Relaxed structures from a DFT study of these cases:
- the reaction Hf(PMe3)* + PMe3(g) → Hf(PMe3)2* at a top Hf atom (originally bonded to already come out onto the surface, 6.3 Å from its site, and has 6 F) on fluorinated monoclinic HfO2(-111), with 18.3 F per nm²
- the reaction Hf(PMe3)2* + 4 F* → Hf vacancy + HfF4(PMe3)2(g) at a top Hf atom (originally bonded to already come out onto the surface, 6.3 Å from its site, and has 6 F) on fluorinated monoclinic HfO2(-111), with 18.3 F per nm²
- the reaction Hf* + 4 F* → Hf vacancy + HfF4(g) at a top Hf atom (originally bonded to already come out onto the surface, 6.3 Å from its site, and has 6 F) on fluorinated monoclinic HfO2(-111), with 18.3 F per nm²
- the reaction Hf* + 4 F* + 2 PMe3(g) → Hf vacancy + HfF4(PMe3)2(g) at a top Hf atom (originally bonded to already come out onto the surface, 6.3 Å from its site, and has 6 F) on fluorinated monoclinic HfO2(-111), with 18.3 F per nm²
- a top Hf atom (originally bonded to already come out onto the surface, 6.3 Å from its site, and has 6 F) carrying 1 PMe3 on fluorinated monoclinic HfO2(-111), with 18.3 F per nm²
- a top Hf atom (originally bonded to already come out onto the surface, 6.3 Å from its site, and has 6 F) carrying 2 PMe3 on fluorinated monoclinic HfO2(-111), with 18.3 F per nm²

They can include metastable forms and reference structures, such as a clean host or a free molecule. Learned potentials proposed many of the starting structures, and made any amorphous part.

A slab (C6F48H18Hf36O48P2), relaxed in r2SCAN+rVV10 with the first 48 atoms held:
158
Lattice="11.8704 0 0 -4.9449 11.0328 0 0 0 30" pbc="T T F"
F 9.338 1.95 6.002
F 3.736 5.632 6
F -1.868 9.308 6
F 6.496 1.331 6.55
F 0.893 5.012 6.549
F 7.156 8.689 6.55
F 2.478 2.904 6.79
F 8.741 6.584 6.793
F 3.136 10.257 6.793
F -0.059 2.375 6.91
F 6.208 6.051 6.912
F 0.603 9.726 6.913
F 7.902 3.656 7.112
F 2.297 7.333 7.113
F -3.308 11.009 7.113
F 10.588 0.273 7.436
F 4.982 3.952 7.436
F -0.624 7.63 7.437
O 4.238 0.622 7.831
Hf 9.644 2.478 7.787
O -1.368 4.301 7.831
Hf 4.039 6.155 7.787
O 4.898 7.978 7.832
Hf -1.566 9.832 7.787
Hf 6.326 0.195 8.047
Hf 0.721 3.875 8.045
Hf 6.986 7.552 8.046
Hf 3.796 2.488 8.232
Hf -1.809 6.166 8.234
Hf 4.457 9.844 8.233
F 8.348 0.873 8.5
F 2.743 4.551 8.499
F -2.862 8.229 8.502
Hf 0.484 0.349 8.714
Hf 6.749 4.027 8.713
Hf 1.143 7.705 8.713
F 1.806 2.053 8.871
O 5.873 2.157 8.941
F 8.072 5.729 8.873
O 0.267 5.835 8.941
F 2.467 9.407 8.875
O 6.533 9.512 8.942
O -0.677 2.062 9.205
O 5.588 5.74 9.205
O -0.017 9.419 9.206
O 8.494 3.226 9.455
O 2.889 6.904 9.455
O -2.716 10.583 9.456
O 3.789 2.923 10.183
O -1.795 6.54 10.175
O 4.48 10.282 10.156
O 6.557 0.214 10.464
O 0.975 3.846 10.496
O 7.287 7.57 10.469
O 0.224 0.235 10.786
O 6.472 3.945 10.817
O 0.867 7.611 10.818
Hf 5.44 2.001 11.111
Hf -0.072 5.622 11.095
Hf 6.164 9.319 11.089
O 4.873 7.775 11.179
O 4.174 0.431 11.312
Hf -0.326 2.23 11.306
Hf 5.975 6.003 11.282
Hf 0.358 9.678 11.323
O 9.561 1.692 11.493
Hf 8.517 3.506 11.511
O -1.351 4.04 11.472
O 4.045 5.365 11.543
Hf 2.929 7.148 11.502
Hf -2.701 10.84 11.534
Hf 8.317 0.112 11.647
O -1.584 9.058 11.565
Hf -2.85 7.473 11.698
Hf 2.743 3.804 11.772
O 1.737 1.894 12.047
O 8.043 5.563 11.974
O 2.41 9.237 11.964
O 7.174 1.92 12.308
O 1.673 5.585 12.305
O -3.982 9.274 12.363
O -1.142 6.537 12.595
O 5.097 10.197 12.607
O 4.42 2.871 12.709
O -0.404 1.397 13.302
O 6.037 6.343 13.328
O 0.497 10.078 13.379
O 3.414 7.528 13.503
O 8.536 3.675 13.592
O -2.424 10.96 13.705
O 8.068 0.08 13.796
O -3.163 7.267 13.834
O 2.272 3.597 13.942
F 0.889 7.459 13.94
Hf 7.722 5.46 14.102
Hf 2.266 9.162 14.075
Hf 1.389 1.688 14.175
F 6.255 3.806 14.322
F -0.006 4.936 14.252
Hf 10.251 0.045 14.394
Hf 7.598 2.044 14.428
F 6.328 8.71 14.525
F 5.548 1.408 14.61
Hf -1.119 6.767 14.551
Hf 4.262 3.348 14.727
Hf -3.403 9.173 14.68
O 3.963 5.309 14.829
Hf 1.877 5.598 14.838
O -1.357 8.715 14.854
Hf 4.877 7.142 14.951
O 9.498 1.749 15.076
Hf -0.634 10.641 15.13
F -4.6 10.874 15.088
F 4.085 9.322 15.175
F 3.216 1.661 15.364
F -2.468 5.518 15.442
F 6.601 5.993 15.698
F 1.136 9.541 15.713
F 0.504 2.312 15.757
F 2.668 7.304 15.764
F 0.236 6.491 16.055
F -2.463 10.418 16.131
F 7.948 3.253 16.179
F 7.431 0.874 16.3
F 8.121 8.222 16.308
F 1.997 4.556 16.417
F 4.977 3.241 16.521
F 10.218 0.026 16.589
F 5.006 7.519 16.838
F 4.768 0.184 16.901
Hf 9.145 1.737 17.146
H 3.15 9.111 17.457
H 6.323 4.575 17.676
F 10.449 2.803 18.016
H 5.802 9.295 18.14
H 7.899 5.191 18.191
H 1.841 9.988 18.263
C 2.807 9.502 18.413
H 5.337 2.067 18.466
C 7.02 4.629 18.508
P 7.489 2.951 19.014
P 4.034 10.687 19.027
H 2.708 8.664 19.105
C 5.593 9.75 19.105
H 6.545 5.143 19.347
C 5.9 2.158 19.396
H 6.416 10.413 19.375
H 6.042 1.157 19.8
H 5.502 8.959 19.852
H 5.333 2.761 20.108
H 9.211 3.861 20.407
C 8.308 3.284 20.61
C 3.63 10.833 20.804
H 7.628 0.308 20.97
H 8.595 2.371 21.124
H 3.565 9.827 21.223
H 9.367 0.341 21.323
H 7.647 3.866 21.255

A slab (C6F48H18Hf36O48P2), relaxed in r2SCAN+rVV10 with the first 48 atoms held:
158
Lattice="11.8704 0 0 -4.9449 11.0328 0 0 0 30" pbc="T T F"
F 9.338 1.95 6.002
F 3.736 5.632 6
F -1.868 9.308 6
F 6.496 1.331 6.55
F 0.893 5.012 6.549
F 7.156 8.689 6.55
F 2.478 2.904 6.79
F 8.741 6.584 6.793
F 3.136 10.257 6.793
F -0.059 2.375 6.91
F 6.208 6.051 6.912
F 0.603 9.726 6.913
F 7.902 3.656 7.112
F 2.297 7.333 7.113
F -3.308 11.009 7.113
F 10.588 0.273 7.436
F 4.982 3.952 7.436
F -0.624 7.63 7.437
O 4.238 0.622 7.831
Hf 9.644 2.478 7.787
O -1.368 4.301 7.831
Hf 4.039 6.155 7.787
O 4.898 7.978 7.832
Hf -1.566 9.832 7.787
Hf 6.326 0.195 8.047
Hf 0.721 3.875 8.045
Hf 6.986 7.552 8.046
Hf 3.796 2.488 8.232
Hf -1.809 6.166 8.234
Hf 4.457 9.844 8.233
F 8.348 0.873 8.5
F 2.743 4.551 8.499
F -2.862 8.229 8.502
Hf 0.484 0.349 8.714
Hf 6.749 4.027 8.713
Hf 1.143 7.705 8.713
F 1.806 2.053 8.871
O 5.873 2.157 8.941
F 8.072 5.729 8.873
O 0.267 5.835 8.941
F 2.467 9.407 8.875
O 6.533 9.512 8.942
O -0.677 2.062 9.205
O 5.588 5.74 9.205
O -0.017 9.419 9.206
O 8.494 3.226 9.455
O 2.889 6.904 9.455
O -2.716 10.583 9.456
O 3.788 2.921 10.181
O -1.794 6.541 10.173
O 4.479 10.281 10.161
O 6.559 0.211 10.468
O 0.975 3.843 10.495
O 7.284 7.574 10.469
O 0.223 0.235 10.787
O 6.471 3.944 10.817
O 0.87 7.613 10.818
Hf 5.437 1.999 11.11
Hf -0.07 5.621 11.091
Hf 6.162 9.323 11.098
O 4.874 7.776 11.189
O 4.173 0.429 11.316
Hf -0.326 2.228 11.308
Hf 5.975 6.003 11.281
Hf 0.36 9.677 11.324
O 9.561 1.692 11.495
Hf 8.519 3.509 11.504
O -1.35 4.041 11.469
O 4.046 5.364 11.541
Hf 2.93 7.145 11.502
Hf -2.703 10.839 11.535
O -1.583 9.06 11.564
Hf 8.322 0.11 11.654
Hf -2.85 7.476 11.694
Hf 2.741 3.803 11.771
O 1.734 1.894 12.05
O 8.043 5.566 11.965
O 2.419 9.234 11.97
O 7.174 1.916 12.303
O 1.673 5.585 12.301
O -3.982 9.274 12.364
O -1.135 6.541 12.586
O 5.103 10.202 12.629
O 4.413 2.869 12.703
O -0.406 1.392 13.309
O 6.038 6.337 13.331
O 0.503 10.071 13.376
O 3.408 7.51 13.511
O 8.535 3.68 13.575
O -2.438 10.96 13.71
O 8.065 0.084 13.812
O -3.157 7.266 13.826
O 2.271 3.598 13.943
F 0.893 7.461 13.942
Hf 7.727 5.459 14.095
Hf 2.275 9.157 14.076
Hf 1.383 1.691 14.177
F 0.003 4.945 14.25
F 6.247 3.804 14.287
Hf 10.232 0.061 14.425
Hf 7.582 2.057 14.408
Hf -1.113 6.78 14.537
F 6.355 8.67 14.547
F 5.53 1.4 14.576
Hf 4.262 3.342 14.727
Hf -3.408 9.169 14.689
O 3.965 5.302 14.839
Hf 1.884 5.605 14.837
O -1.353 8.726 14.837
Hf 4.884 7.13 14.956
O 9.494 1.791 15.056
Hf -0.641 10.647 15.117
F -4.629 10.86 15.122
F 4.108 9.309 15.167
F 3.209 1.659 15.37
F -2.44 5.501 15.409
F 0.491 2.328 15.746
F 6.618 5.959 15.708
F 1.143 9.554 15.708
F 2.668 7.31 15.772
F 7.953 3.35 16.143
F 0.225 6.499 16.058
F -2.469 10.411 16.132
F 7.397 0.987 16.276
F 8.198 8.158 16.301
F 1.987 4.568 16.422
F 5.011 3.22 16.499
F 10.105 0.067 16.642
F 5.03 7.476 16.843
F 4.764 0.174 16.893
Hf 9.143 1.868 17.116
H 8.456 5.682 17.573
H 2.291 9.494 17.576
H 3.994 9.1 17.873
F 10.678 2.497 18.053
H 6.059 4.497 18.065
H -1.872 5.146 18.277
C 3.078 9.471 18.329
C 8.936 5.297 18.471
H 5.906 0.599 18.849
P 8.243 0.103 18.989
P 8.143 3.731 18.956
C 6.394 4.2 19.059
H 2.776 8.796 19.133
H 8.812 6.033 19.269
H 5.771 3.365 19.376
C 6.605 0.478 19.68
H 6.272 5.039 19.748
H 5.377 10.536 20.019
H 6.619 1.39 20.274
H 1.325 10.681 20.307
C 4.422 10.901 20.401
H 9.772 3.367 20.692
C 8.697 3.553 20.686
H 9.545 0.808 20.922
H 4.012 10.168 21.098
H 8.193 2.723 21.182
H 8.489 4.469 21.242

A slab (C6F48H18Hf36O48P2), relaxed in r2SCAN+rVV10 with the first 48 atoms held:
158
Lattice="11.8704 0 0 -4.9449 11.0328 0 0 0 30" pbc="T T F"
F 9.338 1.95 6.002
F 3.736 5.632 6
F -1.868 9.308 6
F 6.496 1.331 6.55
F 0.893 5.012 6.549
F 7.156 8.689 6.55
F 2.478 2.904 6.79
F 8.741 6.584 6.793
F 3.136 10.257 6.793
F -0.059 2.375 6.91
F 6.208 6.051 6.912
F 0.603 9.726 6.913
F 7.902 3.656 7.112
F 2.297 7.333 7.113
F -3.308 11.009 7.113
F 10.588 0.273 7.436
F 4.982 3.952 7.436
F -0.624 7.63 7.437
O 4.238 0.622 7.831
Hf 9.644 2.478 7.787
O -1.368 4.301 7.831
Hf 4.039 6.155 7.787
O 4.898 7.978 7.832
Hf -1.566 9.832 7.787
Hf 6.326 0.195 8.047
Hf 0.721 3.875 8.045
Hf 6.986 7.552 8.046
Hf 3.796 2.488 8.232
Hf -1.809 6.166 8.234
Hf 4.457 9.844 8.233
F 8.348 0.873 8.5
F 2.743 4.551 8.499
F -2.862 8.229 8.502
Hf 0.484 0.349 8.714
Hf 6.749 4.027 8.713
Hf 1.143 7.705 8.713
F 1.806 2.053 8.871
O 5.873 2.157 8.941
F 8.072 5.729 8.873
O 0.267 5.835 8.941
F 2.467 9.407 8.875
O 6.533 9.512 8.942
O -0.677 2.062 9.205
O 5.588 5.74 9.205
O -0.017 9.419 9.206
O 8.494 3.226 9.455
O 2.889 6.904 9.455
O -2.716 10.583 9.456
O 3.79 2.923 10.185
O -1.794 6.538 10.176
O 4.48 10.288 10.153
O 6.556 0.216 10.465
O 0.979 3.85 10.504
O 7.286 7.571 10.466
O 0.226 0.233 10.776
O 6.47 3.944 10.819
O 0.867 7.609 10.82
Hf 5.442 2.003 11.12
Hf -0.073 5.622 11.1
Hf 6.165 9.316 11.078
O 4.871 7.774 11.172
O 4.174 0.43 11.309
Hf -0.33 2.228 11.297
Hf 5.973 6.004 11.286
Hf 0.357 9.679 11.322
O 9.559 1.695 11.498
Hf 8.511 3.511 11.519
O -1.351 4.04 11.477
O 4.042 5.366 11.545
Hf 2.93 7.152 11.505
Hf -2.701 10.84 11.528
Hf 8.311 0.117 11.646
O -1.584 9.058 11.569
Hf -2.853 7.471 11.696
Hf 2.747 3.804 11.776
O 1.746 1.893 12.047
O 8.035 5.57 11.973
O 2.405 9.241 11.966
O 7.173 1.921 12.32
O 1.672 5.588 12.325
O -3.984 9.279 12.36
O -1.145 6.539 12.597
O 5.081 10.172 12.591
O 4.42 2.864 12.721
O -0.368 1.321 13.246
O 6.026 6.351 13.332
O 0.497 10.091 13.381
O 3.405 7.531 13.507
O 8.514 3.702 13.592
O -2.42 10.97 13.705
O 8.077 0.08 13.798
O -3.171 7.275 13.828
O 2.255 3.587 13.939
F 0.881 7.472 13.941
Hf 7.7 5.473 14.118
Hf 2.268 9.168 14.079
Hf 1.374 1.685 14.151
F -0.02 4.934 14.247
Hf 10.246 0 14.368
F 6.249 3.798 14.365
Hf 7.623 2.053 14.457
F 6.312 8.736 14.515
Hf -1.128 6.766 14.554
F 5.569 1.41 14.673
Hf 4.25 3.355 14.747
Hf -3.406 9.175 14.665
O 3.946 5.311 14.816
Hf 1.869 5.61 14.807
O -1.358 8.719 14.849
O 9.605 1.809 14.907
Hf 4.865 7.148 14.983
Hf -0.634 10.641 15.117
F -4.586 10.88 15.089
F 4.077 9.321 15.181
F 3.178 1.668 15.379
F 9.388 5.536 15.435
F 0.314 2.299 15.697
F 6.578 6.003 15.712
F 1.152 9.575 15.722
F 2.664 7.293 15.767
F 0.238 6.487 16.045
F -2.46 10.409 16.134
F 7.996 3.281 16.197
F 7.708 0.946 16.266
F 8.104 8.24 16.294
F 1.965 4.521 16.379
F 10.244 0.071 16.553
F 4.896 3.278 16.554
F 5.002 7.557 16.848
F 4.754 0.193 16.896
Hf 9.589 2.023 16.938
H 1.681 0.886 17.506
F -1.61 3.724 17.471
H 1.587 2.635 17.796
H 5.875 1.881 17.935
H 2.03 10.365 17.898
C 1.443 1.651 18.241
H 3.549 9.915 18.685
H 6.827 10.113 18.707
P -0.272 1.469 18.808
C 2.63 10.491 18.798
C 6.324 2.056 18.908
P 7.929 1.23 19.003
H 6.447 3.131 19.043
H 2.111 1.529 19.097
C 6.664 10.824 19.52
H 5.663 1.659 19.681
H 2.067 10.122 19.658
H -0.135 3.638 19.782
H 5.713 10.577 19.99
C -0.283 2.642 20.203
H -4.404 10.715 20.252
H 10.645 2.637 20.742
C 8.33 1.394 20.778
H 0.532 2.42 20.895
H 9.247 0.87 21.041
H 8.433 2.447 21.038
H 7.506 0.972 21.358

A slab (C6F48H18Hf36O48P2), relaxed in r2SCAN+rVV10 with the first 48 atoms held:
158
Lattice="11.8704 0 0 -4.9449 11.0328 0 0 0 30" pbc="T T F"
F 9.338 1.95 6.002
F 3.736 5.632 6
F -1.868 9.308 6
F 6.496 1.331 6.55
F 0.893 5.012 6.549
F 7.156 8.689 6.55
F 2.478 2.904 6.79
F 8.741 6.584 6.793
F 3.136 10.257 6.793
F -0.059 2.375 6.91
F 6.208 6.051 6.912
F 0.603 9.726 6.913
F 7.902 3.656 7.112
F 2.297 7.333 7.113
F -3.308 11.009 7.113
F 10.588 0.273 7.436
F 4.982 3.952 7.436
F -0.624 7.63 7.437
O 4.238 0.622 7.831
Hf 9.644 2.478 7.787
O -1.368 4.301 7.831
Hf 4.039 6.155 7.787
O 4.898 7.978 7.832
Hf -1.566 9.832 7.787
Hf 6.326 0.195 8.047
Hf 0.721 3.875 8.045
Hf 6.986 7.552 8.046
Hf 3.796 2.488 8.232
Hf -1.809 6.166 8.234
Hf 4.457 9.844 8.233
F 8.348 0.873 8.5
F 2.743 4.551 8.499
F -2.862 8.229 8.502
Hf 0.484 0.349 8.714
Hf 6.749 4.027 8.713
Hf 1.143 7.705 8.713
F 1.806 2.053 8.871
O 5.873 2.157 8.941
F 8.072 5.729 8.873
O 0.267 5.835 8.941
F 2.467 9.407 8.875
O 6.533 9.512 8.942
O -0.677 2.062 9.205
O 5.588 5.74 9.205
O -0.017 9.419 9.206
O 8.494 3.226 9.455
O 2.889 6.904 9.455
O -2.716 10.583 9.456
O 3.782 2.911 10.185
O -1.793 6.535 10.173
O 4.479 10.285 10.158
O 6.561 0.204 10.463
O 0.976 3.847 10.511
O 7.282 7.572 10.47
O 0.225 0.24 10.788
O 6.472 3.946 10.814
O 0.873 7.606 10.821
Hf 5.439 2.005 11.124
Hf -0.073 5.617 11.093
Hf 6.164 9.329 11.098
O 4.875 7.782 11.199
O 4.181 0.43 11.323
Hf -0.335 2.238 11.305
Hf 5.973 6.003 11.279
Hf 0.367 9.676 11.324
O 9.555 1.694 11.489
Hf 8.504 3.502 11.521
O -1.362 4.045 11.475
O 4.035 5.374 11.508
Hf 2.935 7.152 11.497
Hf -2.692 10.83 11.525
O -1.579 9.054 11.553
Hf 8.318 0.111 11.65
Hf -2.851 7.473 11.689
Hf 2.769 3.804 11.781
O 8.038 5.563 11.969
O 2.432 9.233 11.97
O 1.736 1.879 12.057
O 7.174 1.909 12.295
O 1.678 5.584 12.335
O -3.973 9.277 12.361
O -1.141 6.539 12.582
O 5.103 10.206 12.618
O 4.45 2.933 12.71
O -0.431 1.462 13.303
O 6.003 6.298 13.328
O 0.507 10.046 13.367
O 3.379 7.478 13.521
O 8.49 3.688 13.626
O -2.398 10.999 13.686
O 8.057 0.074 13.831
O -3.169 7.259 13.814
O 2.258 3.572 13.917
F 0.872 7.467 13.916
Hf 1.38 1.683 14.123
Hf 7.69 5.477 14.098
Hf 2.261 9.143 14.078
F -0.017 4.926 14.234
Hf 10.213 0.058 14.426
F 5.401 1.379 14.49
Hf 7.604 2.014 14.454
Hf -1.13 6.76 14.533
F 6.341 8.665 14.546
F 6.291 3.759 14.582
Hf 1.902 5.631 14.718
Hf -3.404 9.15 14.688
Hf 4.24 3.323 14.806
O 3.964 5.292 14.822
O -1.358 8.71 14.821
F -4.561 10.879 14.942
Hf 4.867 7.132 15
O 9.492 1.777 15.112
Hf -0.651 10.649 15.108
F 4.096 9.319 15.169
F 3.084 1.69 15.434
F 9.401 5.502 15.413
F 6.606 6.033 15.713
F 1.141 9.567 15.705
F 0.238 2.279 15.783
F 2.655 7.295 15.765
F 0.254 6.49 16.013
F -2.483 10.397 16.113
F 7.114 1.597 16.259
F 1.936 4.505 16.276
F 8.186 8.152 16.29
F 10.474 0.048 16.509
F 4.783 3.266 16.629
F 4.747 0.198 16.862
F 4.969 7.513 16.867
Hf 10.34 2.157 17.068
F 8.863 3.419 17.14
H 2.357 10.429 17.348
H -1.284 6.702 17.669
H 3.859 9.608 17.854
H 9.122 5.794 18.089
H 1.312 5.691 18.211
C 3.04 10.252 18.174
H 6.459 1.822 18.445
C -1.727 6.022 18.392
F -0.316 1.575 18.454
P -0.757 4.481 18.511
P 8.613 0.812 18.765
H 1.573 4.161 19.045
C 0.914 5.026 18.973
H 2.486 9.761 18.977
C 7.12 1.696 19.303
H -1.739 6.523 19.362
H 7.373 2.684 19.688
H 0.879 5.545 19.934
H 9.459 3.531 20.026
H 6.607 1.126 20.079
C -1.37 3.844 20.116
H 5.418 10.811 20.054
C 9.462 0.337 20.306
H -0.763 2.993 20.419
H 9.754 1.218 20.875
H -1.31 4.63 20.871
H 3.858 10.75 20.917

A slab (C6F48H18Hf36O48P2), relaxed in r2SCAN+rVV10 with the first 48 atoms held:
158
Lattice="11.8704 0 0 -4.9449 11.0328 0 0 0 30" pbc="T T F"
F 9.338 1.95 6.002
F 3.736 5.632 6
F -1.868 9.308 6
F 6.496 1.331 6.55
F 0.893 5.012 6.549
F 7.156 8.689 6.55
F 2.478 2.904 6.79
F 8.741 6.584 6.793
F 3.136 10.257 6.793
F -0.059 2.375 6.91
F 6.208 6.051 6.912
F 0.603 9.726 6.913
F 7.902 3.656 7.112
F 2.297 7.333 7.113
F -3.308 11.009 7.113
F 10.588 0.273 7.436
F 4.982 3.952 7.436
F -0.624 7.63 7.437
O 4.238 0.622 7.831
Hf 9.644 2.478 7.787
O -1.368 4.301 7.831
Hf 4.039 6.155 7.787
O 4.898 7.978 7.832
Hf -1.566 9.832 7.787
Hf 6.326 0.195 8.047
Hf 0.721 3.875 8.045
Hf 6.986 7.552 8.046
Hf 3.796 2.488 8.232
Hf -1.809 6.166 8.234
Hf 4.457 9.844 8.233
F 8.348 0.873 8.5
F 2.743 4.551 8.499
F -2.862 8.229 8.502
Hf 0.484 0.349 8.714
Hf 6.749 4.027 8.713
Hf 1.143 7.705 8.713
F 1.806 2.053 8.871
O 5.873 2.157 8.941
F 8.072 5.729 8.873
O 0.267 5.835 8.941
F 2.467 9.407 8.875
O 6.533 9.512 8.942
O -0.677 2.062 9.205
O 5.588 5.74 9.205
O -0.017 9.419 9.206
O 8.494 3.226 9.455
O 2.889 6.904 9.455
O -2.716 10.583 9.456
O 3.787 2.918 10.189
O -1.795 6.562 10.175
O 4.483 10.298 10.163
O 6.587 0.21 10.474
O 1.001 3.848 10.508
O 7.277 7.556 10.478
O 0.214 0.257 10.806
O 6.481 3.945 10.812
O 0.871 7.617 10.816
Hf 5.46 2.002 11.11
Hf -0.07 5.642 11.106
Hf 6.153 9.316 11.079
O 4.868 7.773 11.192
O 4.196 0.42 11.262
Hf -0.27 2.302 11.254
O -1.372 4.082 11.328
Hf 5.968 5.99 11.283
Hf 0.363 9.679 11.3
Hf 8.543 3.497 11.518
Hf 2.921 7.134 11.504
O -1.582 9.038 11.541
Hf -2.676 10.847 11.5
O 9.649 1.692 11.588
O 4.041 5.357 11.554
Hf 8.345 0.129 11.692
Hf -2.846 7.458 11.713
Hf 2.763 3.788 11.834
O 8.013 5.535 12.017
O 2.411 9.243 11.968
O 1.747 1.831 12.067
O 7.225 1.916 12.28
O 1.667 5.588 12.285
O -3.971 9.26 12.317
O -1.153 6.541 12.632
O 5.092 10.183 12.63
O 4.452 2.836 12.703
F -0.254 2.476 13.341
O 5.964 6.31 13.345
O 0.438 9.995 13.37
O 3.413 7.541 13.521
O 8.722 3.655 13.632
O -2.286 10.901 13.611
O 8.047 0.041 13.885
O -3.221 7.315 13.857
O 2.329 3.619 13.991
Hf 7.663 5.378 14.11
F 0.878 7.422 14.056
Hf 2.177 9.146 14.056
Hf 1.456 1.629 14.23
O 0.197 0.008 14.257
F -0.045 4.965 14.315
Hf 7.687 2.108 14.454
O 6.42 3.767 14.484
F 6.202 8.687 14.457
Hf -3.503 9.328 14.468
Hf -1.185 6.803 14.599
Hf 5.2 10.683 14.562
F 5.67 1.291 14.675
Hf 4.48 3.339 14.763
F 9.743 1.567 14.947
Hf 4.806 7.05 14.925
O 3.961 5.257 14.96
Hf 1.823 5.466 15.004
O -1.481 8.75 14.996
Hf -0.678 10.627 15.114
F 3.331 1.624 15.221
F 3.908 9.217 15.321
F 9.321 5.541 15.476
F 6.611 6.124 15.731
F 1.158 9.645 15.729
F 0.681 2.2 15.882
F 2.711 7.145 15.87
F -2.798 10.663 15.939
F 0.128 6.484 16.137
F 7.827 8.515 16.313
F 7.675 2.096 16.364
F 5.825 10.316 16.529
F 1.873 4.512 16.616
F 4.773 3.176 16.655
F 5.194 7.794 16.818
F 4.491 0.01 16.958
H -0.879 1.985 17.579
H 7.448 4.709 17.614
H 1.926 1.52 17.721
H 4.728 5.19 17.917
Hf 6.604 8.921 17.998
C 10.9 1.706 18.629
C 7.693 5.096 18.602
H 8.698 5.518 18.583
C 1.862 1.127 18.733
H 9.887 1.344 18.813
H 2.635 0.368 18.856
C 4.876 5.556 18.934
P 0.226 0.392 19
F -3.622 8.723 18.991
P 6.489 6.378 19.067
H -0.78 2.587 19.246
H 4.086 6.268 19.175
H 7.658 4.267 19.312
F 5.184 9.125 19.274
H 2.026 1.942 19.441
H 4.819 4.698 19.606
C 0.131 0.189 20.807
C 6.746 6.586 20.857
H 7.737 7.008 21.026
H -4.068 10.49 21.119
H 6.068 10.854 21.08
H 6.002 7.283 21.245
H 0.324 1.138 21.313
H 6.659 5.632 21.381
